Relaxed surfaces of Ce2NBr (R-3m)

Miller indices refer to the conventional cell with roughly a = 3.7 Å, c = 22.4 Å. A slab's termination, or an adsorbate's site, needn't be the most stable one. Unless it was free, the lattice is the bulk crystal's, which may come from another functional.

A (0001) slab with Ce2N beyond the crystal's formula (BrCe4N2), relaxed in r2SCAN:
7
Lattice="3.7072 0 0 -1.8536 3.2105 0 0 0 25.693" pbc="T T F"
Ce 0 0 7.798
N 0 2.14 9.121
Ce 1.854 1.07 10.455
Br 0 0 12.847
Ce 0 2.14 15.239
N 1.854 1.07 16.573
Ce 0 0 17.896

A (0001) slab with Br beyond the crystal's formula (Br3Ce4N2), relaxed in r2SCAN:
9
Lattice="3.7072 0 0 -1.8536 3.2105 0 0 0 30.4838" pbc="T T F"
Br 0 0 8.062
Ce 0 2.14 10.136
N 1.854 1.07 11.537
Ce 0 0 12.845
Br 0 2.14 15.24
Ce 1.854 1.07 17.636
N 0 0 18.943
Ce 0 2.14 20.345
Br 1.854 1.07 22.419
